Relaxed structures from a DFT study of the aqueous cleavage of the Si-N bond of Si(OH)3-NH2 (a cluster model of silicon nitride) by water (helped by NH4⁺); 3 further explicit waters

They can include metastable forms and fragments. Learned potentials proposed many of the starting structures.

The reactants' complex (17 H, 2 N, 7 O and 1 Si atoms, charge +1, singlet), relaxed in B3LYP-D4 in a continuum of water:
27
pbc="F F F"
O 2.61 0.414 -0.498
Si 1.693 -0.869 -0.91
O 2.695 -1.779 -1.835
O 0.84 -1.586 0.196
N 0.488 -0.15 -2.124
O -1.007 1.791 -0.644
N 0.043 -0.052 2.284
O 1.186 2.239 0.906
O -2.502 0.164 0.935
O -1.72 -2.147 -0.214
H 2.181 1.129 0.04
H 2.451 -2.7 -2.007
H 0.398 -0.721 1.537
H 0.949 0.297 -2.926
H -0.152 -0.855 -2.509
H -0.74 -2.005 -0.061
H -1.526 2.461 -1.112
H 0.217 -0.414 3.226
H 0.52 0.855 2.152
H -0.109 0.58 -1.669
H -3.458 0.252 1.066
H 0.372 2.274 0.345
H 1.489 3.154 1.01
H -1.651 1.278 -0.091
H -0.971 0.083 2.128
H -1.94 -2.965 0.256
H -2.355 -0.728 0.519

The products' complex (17 H, 2 N, 7 O and 1 Si atoms, charge +1, singlet), relaxed in B3LYP-D4 in a continuum of water:
27
pbc="F F F"
O -1.145 -1.284 1.648
Si 0.345 -1.308 0.926
O 1.442 -0.589 1.934
O 0.319 -0.651 -0.533
N 0.91 -2.014 -2.688
O 0.816 2.135 1.777
N -1.945 0.725 -1.019
O 0.78 -2.895 0.805
O 1.393 1.765 -0.845
O -1.834 1.426 1.763
H -1.509 -0.386 1.816
H 1.337 0.384 2.03
H -2.408 1.868 2.406
H 0.862 -1.404 -3.512
H 1.857 -2.403 -2.621
H -2.129 1.148 -0.09
H 1.09 2.175 0.823
H -2.743 0.146 -1.3
H 0.668 -1.451 -1.784
H -1.063 0.129 -0.921
H -1.804 1.462 -1.717
H 0.805 -3.425 1.614
H -0.937 1.828 1.868
H 0.246 -2.786 -2.81
H 2.343 1.695 -1.02
H 1.066 0.822 -0.768
H 1.237 2.888 2.218

An intermediate (17 H, 2 N, 7 O and 1 Si atoms, charge +1, singlet), relaxed in B3LYP-D4 in a continuum of water:
27
pbc="F F F"
O -0.96 -0.591 -1.615
Si 0.285 -1.379 -0.819
O 1.004 -2.746 -1.472
O 0.529 -1.07 0.811
N -1.127 -2.63 -0.209
O 1.471 -0.243 -1.427
N -1.673 2.085 0.197
O 1.03 2.26 -0.582
O 2.07 1.045 1.679
O -1.648 -0.001 2.087
H -0.671 0.167 -2.143
H 1.798 -2.57 -1.996
H 1.177 -0.363 1.047
H -1.573 -3.115 -0.992
H -1.871 -2.152 0.307
H 1.219 1.386 -1.023
H 2.388 -0.417 -1.17
H -2.247 1.782 -0.597
H -0.753 -3.353 0.412
H -2.046 2.968 0.561
H -1.703 1.35 0.947
H -0.685 2.22 -0.122
H 1.374 2.948 -1.171
H 1.834 1.657 0.946
H 3.034 0.951 1.627
H -1.411 0.263 2.989
H -0.845 -0.451 1.727

An intermediate (17 H, 2 N, 7 O and 1 Si atoms, charge +1, singlet), relaxed in B3LYP-D4 in a continuum of water:
27
pbc="F F F"
O -1.832 -1.146 -0.347
Si -0.228 -1.544 -0.204
O 0.459 -2.66 -1.221
O 0.662 -0.922 1.037
N -0.747 -2.998 0.947
O 0.234 -0.154 -1.399
N -2.218 1.863 1.372
O -0.331 2.2 -0.479
O 2.056 1.462 0.647
O 2.824 0.15 -1.631
H -2.065 -0.432 -0.957
H 0.827 -2.342 -2.057
H 1.174 -0.092 0.911
H 0.063 -3.535 1.272
H -1.373 -3.661 0.479
H -0.047 0.782 -1.111
H 1.22 -0.075 -1.607
H -2.529 2.71 1.854
H -1.238 -2.67 1.785
H -1.85 1.233 2.09
H -3.055 1.415 0.992
H -1.085 2.122 0.216
H -0.578 2.909 -1.092
H 2.429 1.976 1.379
H 1.279 1.968 0.313
H 2.824 0.723 -0.83
H 3.126 0.717 -2.358

An intermediate (17 H, 2 N, 7 O and 1 Si atoms, charge +1, singlet), relaxed in B3LYP-D4 in a continuum of water:
27
pbc="F F F"
O 1.163 1.611 -1.577
Si 0.951 0.028 -1.102
O 0.488 -1.078 -2.26
O 1.106 -0.411 0.423
N 2.794 -0.312 -1.586
O -1.039 0.458 -0.903
N -0.209 0.705 2.382
O -1.575 2.632 0.648
O -2.311 -1.539 0.299
O -0.008 -2.666 1.177
H 0.387 2.186 -1.608
H -0.461 -1.147 -2.435
H 0.357 0.235 1.568
H 3.437 0.253 -1.022
H 3.046 -1.291 -1.421
H 0.331 -3.4 0.644
H -1.554 -0.289 -0.472
H -0.85 0.028 2.807
H 0.422 1.062 3.106
H 3.005 -0.111 -2.57
H -1.539 -2.078 0.618
H -1.109 3.45 0.413
H -2.51 2.882 0.716
H -1.261 1.269 -0.378
H -0.757 1.487 1.985
H 0.491 -1.849 0.86
H -2.796 -2.114 -0.312
